Relaxed structures from a DFT study of CCHCHCHCCH2CH2CHO adsorbed on Rh(111)

They can include metastable forms and reference structures, such as a clean host or a free molecule. Learned potentials proposed many of the starting structures, and made any amorphous part.

A slab (C8H8ORh64), relaxed in rev-vdW-DF2 with the first 32 atoms held:
81
Lattice="10.7803 0 0 -5.3901 9.336 0 0 0 22.5" pbc="T T F"
Rh 0 1.556 6
Rh 2.695 1.556 6
Rh 5.39 1.556 6
Rh 8.085 1.556 6
Rh -1.347 3.89 6
Rh 1.347 3.89 6
Rh 4.043 3.89 6
Rh 6.738 3.89 6
Rh -2.695 6.224 6
Rh 0 6.224 6
Rh 2.695 6.224 6
Rh 5.39 6.224 6
Rh -4.043 8.558 6
Rh -1.348 8.558 6
Rh 1.348 8.558 6
Rh 4.043 8.558 6
Rh 1.347 0.778 8.2
Rh 4.043 0.778 8.2
Rh 6.738 0.778 8.2
Rh 9.433 0.778 8.2
Rh 0 3.112 8.2
Rh 2.695 3.112 8.2
Rh 5.39 3.112 8.2
Rh 8.085 3.112 8.2
Rh -1.347 5.446 8.2
Rh 1.347 5.446 8.2
Rh 4.043 5.446 8.2
Rh 6.738 5.446 8.2
Rh -2.695 7.78 8.2
Rh 0 7.78 8.2
Rh 2.695 7.78 8.2
Rh 5.39 7.78 8.2
Rh 2.683 0.009 10.363
Rh 8.1 0.014 10.365
Rh 10.769 0.016 10.362
Rh -1.345 2.337 10.379
Rh 1.333 2.336 10.39
Rh 4.009 2.323 10.387
Rh 6.739 2.333 10.352
Rh -0.008 4.65 10.387
Rh 2.682 4.667 10.367
Rh 5.371 4.672 10.353
Rh 8.083 4.664 10.363
Rh -4.038 7.001 10.39
Rh -1.371 6.99 10.386
Rh 1.342 7 10.362
Rh 4.048 7.023 10.377
Rh -0.004 9.335 10.358
Rh 5.41 1.555 12.527
Rh 8.043 1.599 12.523
Rh 4.034 3.901 12.514
Rh 6.683 3.885 12.498
Rh 2.696 6.238 12.53
Rh 5.366 6.2 12.518
Rh 0.041 6.255 12.519
Rh -3.989 8.54 12.526
Rh -1.285 8.555 12.516
Rh 1.381 8.57 12.533
Rh -1.411 3.955 12.634
Rh -2.696 6.233 12.586
Rh 2.777 1.526 12.7
Rh -0.028 1.68 12.718
Rh 1.342 3.911 12.653
Rh 4.039 8.576 12.672
C 0.042 0.041 13.808
C 0.848 2.776 14.287
O -2.46 5.841 14.529
C 2.109 2.098 14.633
C -1.86 4.626 14.605
C -4.214 9.045 14.61
C 2.253 0.682 14.773
H 8.215 3.814 14.905
H 0.091 5.416 15.038
H 2.844 2.706 15.18
H -4.178 8.136 15.22
H 3.144 0.321 15.296
C -0.594 4.638 15.43
C 0.118 3.296 15.52
H -0.603 2.515 15.833
H 0.859 3.359 16.338
H -0.878 4.958 16.452

A slab (C8H8ORh64), relaxed in rev-vdW-DF2 with the first 32 atoms held:
81
Lattice="10.7803 0 0 -5.3901 9.336 0 0 0 22.5" pbc="T T F"
Rh 0 1.556 6
Rh 2.695 1.556 6
Rh 5.39 1.556 6
Rh 8.085 1.556 6
Rh -1.347 3.89 6
Rh 1.347 3.89 6
Rh 4.043 3.89 6
Rh 6.738 3.89 6
Rh -2.695 6.224 6
Rh 0 6.224 6
Rh 2.695 6.224 6
Rh 5.39 6.224 6
Rh -4.043 8.558 6
Rh -1.348 8.558 6
Rh 1.348 8.558 6
Rh 4.043 8.558 6
Rh 1.347 0.778 8.2
Rh 4.043 0.778 8.2
Rh 6.738 0.778 8.2
Rh 9.433 0.778 8.2
Rh 0 3.112 8.2
Rh 2.695 3.112 8.2
Rh 5.39 3.112 8.2
Rh 8.085 3.112 8.2
Rh -1.347 5.446 8.2
Rh 1.347 5.446 8.2
Rh 4.043 5.446 8.2
Rh 6.738 5.446 8.2
Rh -2.695 7.78 8.2
Rh 0 7.78 8.2
Rh 2.695 7.78 8.2
Rh 5.39 7.78 8.2
Rh 1.343 2.336 10.343
Rh -0.005 0.021 10.388
Rh 5.376 0 10.386
Rh 4.041 2.324 10.367
Rh 6.726 2.333 10.365
Rh 9.416 2.337 10.363
Rh -2.694 4.682 10.374
Rh -0.003 4.678 10.384
Rh 2.672 4.66 10.392
Rh 5.381 4.665 10.36
Rh -4.038 7.015 10.363
Rh -1.361 7.016 10.366
Rh 1.333 7.014 10.373
Rh 4.034 7.007 10.364
Rh -2.695 9.332 10.365
Rh 2.661 9.326 10.395
Rh 2.657 1.544 12.535
Rh 8.072 1.566 12.517
Rh -1.397 3.885 12.508
Rh 4.064 3.906 12.52
Rh 6.725 3.903 12.531
Rh 0.056 6.191 12.55
Rh 2.742 6.197 12.528
Rh 5.411 6.22 12.534
Rh -4.093 8.557 12.516
Rh 4.051 8.559 12.531
Rh -0.023 1.591 12.566
Rh 5.379 1.575 12.633
Rh 1.355 3.857 12.601
Rh -2.704 6.238 12.678
Rh 1.422 8.527 12.726
Rh -1.365 8.666 12.713
C -1.311 7.038 13.819
C 4.853 0.489 14.28
O 0.878 2.59 14.294
C 1.947 1.728 14.478
C -0.177 6.74 14.631
C 0.721 9.152 14.647
H 1.581 0.738 14.822
C 0.882 7.737 14.791
H 3.581 3.101 14.883
H 6.843 0.431 15.191
C 3.111 2.196 15.318
H -0.137 5.847 15.265
H 1.771 7.395 15.331
C 4.143 1.081 15.494
H 3.664 0.23 16.022
H 4.93 1.446 16.18
H 2.731 2.484 16.32

A slab (C8H8ORh64), relaxed in rev-vdW-DF2 with the first 32 atoms held:
81
Lattice="10.7803 0 0 -5.3901 9.336 0 0 0 22.5" pbc="T T F"
Rh 0 1.556 6
Rh 2.695 1.556 6
Rh 5.39 1.556 6
Rh 8.085 1.556 6
Rh -1.347 3.89 6
Rh 1.347 3.89 6
Rh 4.043 3.89 6
Rh 6.738 3.89 6
Rh -2.695 6.224 6
Rh 0 6.224 6
Rh 2.695 6.224 6
Rh 5.39 6.224 6
Rh -4.043 8.558 6
Rh -1.348 8.558 6
Rh 1.348 8.558 6
Rh 4.043 8.558 6
Rh 1.347 0.778 8.2
Rh 4.043 0.778 8.2
Rh 6.738 0.778 8.2
Rh 9.433 0.778 8.2
Rh 0 3.112 8.2
Rh 2.695 3.112 8.2
Rh 5.39 3.112 8.2
Rh 8.085 3.112 8.2
Rh -1.347 5.446 8.2
Rh 1.347 5.446 8.2
Rh 4.043 5.446 8.2
Rh 6.738 5.446 8.2
Rh -2.695 7.78 8.2
Rh 0 7.78 8.2
Rh 2.695 7.78 8.2
Rh 5.39 7.78 8.2
Rh 2.7 0.006 10.367
Rh 5.39 0.006 10.366
Rh 10.77 0 10.363
Rh 1.35 2.327 10.374
Rh 4.044 2.326 10.38
Rh 6.741 2.318 10.369
Rh 9.426 2.328 10.367
Rh -0.006 4.663 10.367
Rh 2.693 4.666 10.365
Rh 5.387 4.661 10.353
Rh 8.081 4.659 10.359
Rh -4.038 7.003 10.357
Rh -1.37 6.986 10.398
Rh 1.338 7.018 10.383
Rh 4.052 6.995 10.397
Rh 2.67 9.332 10.379
Rh -0.003 1.562 12.532
Rh -1.333 3.877 12.521
Rh 1.347 3.876 12.537
Rh 6.696 3.925 12.525
Rh 4.002 3.951 12.522
Rh -0.016 6.186 12.519
Rh 2.682 6.223 12.531
Rh -4.09 8.604 12.515
Rh 4.035 8.576 12.532
Rh 8.065 1.578 12.621
Rh -2.715 6.237 12.6
Rh 5.393 6.286 12.576
Rh -1.367 8.516 12.563
Rh 2.71 1.587 12.693
Rh 5.453 1.643 12.749
Rh 1.342 8.503 12.707
C 4.077 0.791 13.867
C 6.888 1.464 14.292
O 6.723 5.946 14.282
C 6.511 4.592 14.479
C -1.009 8.975 14.645
C 6.924 0.037 14.655
H 5.472 4.416 14.826
C 0.383 8.535 14.782
H 8.522 3.874 14.859
H 2.435 9.031 15.184
C 7.51 3.827 15.31
H 0.523 7.582 15.301
H -1.759 8.491 15.28
C 7.071 2.375 15.501
H 6.109 2.36 16.054
H 7.801 1.879 16.169
H 7.585 4.309 16.306

A slab (C8H8ORh64), relaxed in rev-vdW-DF2 with the first 32 atoms held:
81
Lattice="10.7803 0 0 -5.3901 9.336 0 0 0 22.5" pbc="T T F"
Rh 0 1.556 6
Rh 2.695 1.556 6
Rh 5.39 1.556 6
Rh 8.085 1.556 6
Rh -1.347 3.89 6
Rh 1.347 3.89 6
Rh 4.043 3.89 6
Rh 6.738 3.89 6
Rh -2.695 6.224 6
Rh 0 6.224 6
Rh 2.695 6.224 6
Rh 5.39 6.224 6
Rh -4.043 8.558 6
Rh -1.348 8.558 6
Rh 1.348 8.558 6
Rh 4.043 8.558 6
Rh 1.347 0.778 8.2
Rh 4.043 0.778 8.2
Rh 6.738 0.778 8.2
Rh 9.433 0.778 8.2
Rh 0 3.112 8.2
Rh 2.695 3.112 8.2
Rh 5.39 3.112 8.2
Rh 8.085 3.112 8.2
Rh -1.347 5.446 8.2
Rh 1.347 5.446 8.2
Rh 4.043 5.446 8.2
Rh 6.738 5.446 8.2
Rh -2.695 7.78 8.2
Rh 0 7.78 8.2
Rh 2.695 7.78 8.2
Rh 5.39 7.78 8.2
Rh 5.393 0.005 10.36
Rh 8.09 0 10.374
Rh 10.768 0.002 10.389
Rh 1.338 2.333 10.366
Rh 4.025 2.339 10.355
Rh 6.734 2.343 10.359
Rh 9.427 2.317 10.374
Rh -0.017 4.661 10.394
Rh 2.691 4.689 10.379
Rh 5.392 4.674 10.384
Rh 8.076 4.668 10.368
Rh -1.351 7.001 10.361
Rh 1.358 7.014 10.367
Rh 4.03 7.018 10.362
Rh 6.728 7.011 10.363
Rh -2.724 9.325 10.388
Rh 2.698 1.562 12.515
Rh 5.356 1.556 12.514
Rh 1.355 3.903 12.533
Rh 4.02 3.866 12.515
Rh -2.632 6.216 12.512
Rh 0.034 6.24 12.536
Rh 5.444 6.203 12.528
Rh -1.321 8.555 12.527
Rh 1.315 8.611 12.526
Rh 0.015 1.548 12.644
Rh 8.048 1.63 12.586
Rh -1.297 3.886 12.577
Rh 6.699 3.905 12.567
Rh 2.695 6.241 12.68
Rh -3.952 8.521 12.695
Rh 4.014 8.672 12.732
C 4.091 7.034 13.821
C 10.294 0.421 14.286
C 8.096 2.723 14.405
H -1.698 3.404 14.382
O 7.003 3.465 14.528
C 5.23 6.706 14.618
C -4.607 9.093 14.63
C 6.311 7.677 14.775
H 1.522 0.366 15.171
H 5.269 5.797 15.228
H 7.502 0.866 15.271
H -3.578 7.313 15.294
C 9.65 1.014 15.529
C 8.269 1.638 15.458
H -0.41 1.757 15.929
H 9.615 0.208 16.288
H 8.03 2.094 16.438

A slab (C8H8ORh64), relaxed in rev-vdW-DF2 with the first 32 atoms held:
81
Lattice="10.7803 0 0 -5.3901 9.336 0 0 0 22.5" pbc="T T F"
Rh 0 1.556 6
Rh 2.695 1.556 6
Rh 5.39 1.556 6
Rh 8.085 1.556 6
Rh -1.347 3.89 6
Rh 1.347 3.89 6
Rh 4.043 3.89 6
Rh 6.738 3.89 6
Rh -2.695 6.224 6
Rh 0 6.224 6
Rh 2.695 6.224 6
Rh 5.39 6.224 6
Rh -4.043 8.558 6
Rh -1.348 8.558 6
Rh 1.348 8.558 6
Rh 4.043 8.558 6
Rh 1.347 0.778 8.2
Rh 4.043 0.778 8.2
Rh 6.738 0.778 8.2
Rh 9.433 0.778 8.2
Rh 0 3.112 8.2
Rh 2.695 3.112 8.2
Rh 5.39 3.112 8.2
Rh 8.085 3.112 8.2
Rh -1.347 5.446 8.2
Rh 1.347 5.446 8.2
Rh 4.043 5.446 8.2
Rh 6.738 5.446 8.2
Rh -2.695 7.78 8.2
Rh 0 7.78 8.2
Rh 2.695 7.78 8.2
Rh 5.39 7.78 8.2
Rh 5.391 0.002 10.378
Rh 1.337 2.322 10.352
Rh 4.052 2.329 10.355
Rh 6.746 2.333 10.387
Rh 9.418 2.318 10.385
Rh -0.011 4.682 10.357
Rh 2.695 4.679 10.353
Rh 5.394 4.673 10.376
Rh 8.075 4.672 10.363
Rh -1.354 7.014 10.368
Rh 1.354 7.018 10.36
Rh 4.042 7.011 10.355
Rh 6.726 7.005 10.362
Rh -2.715 9.32 10.404
Rh 2.688 9.329 10.369
Rh 5.383 9.314 10.399
Rh 0.019 1.583 12.524
Rh 2.689 1.572 12.524
Rh 5.367 1.619 12.528
Rh -1.299 3.887 12.519
Rh 1.345 3.886 12.517
Rh 3.987 3.873 12.523
Rh 0.008 6.215 12.523
Rh 2.652 6.183 12.509
Rh 8.085 1.619 12.563
Rh -2.628 6.239 12.562
Rh -1.324 8.581 12.556
Rh 6.714 3.919 12.666
Rh 5.311 6.241 12.693
Rh -3.999 8.59 12.744
Rh 1.376 8.571 12.697
Rh 4.025 8.561 12.708
C 6.727 5.48 13.847
H -0.002 8.569 13.751
C 4.741 7.412 14.255
C 2.604 9.058 14.3
O 8.013 0.994 14.528
C -3.229 6.324 14.642
C 5.861 8.236 14.707
H 3.022 6.186 14.757
C -3.584 7.736 14.811
C 3.651 6.98 15.22
H -2.44 5.916 15.283
H -5.143 9.162 15.254
H -2.859 8.351 15.352
C 2.777 8.191 15.55
H 1.788 7.886 15.93
H 4.087 6.529 16.13
H 3.25 8.829 16.315
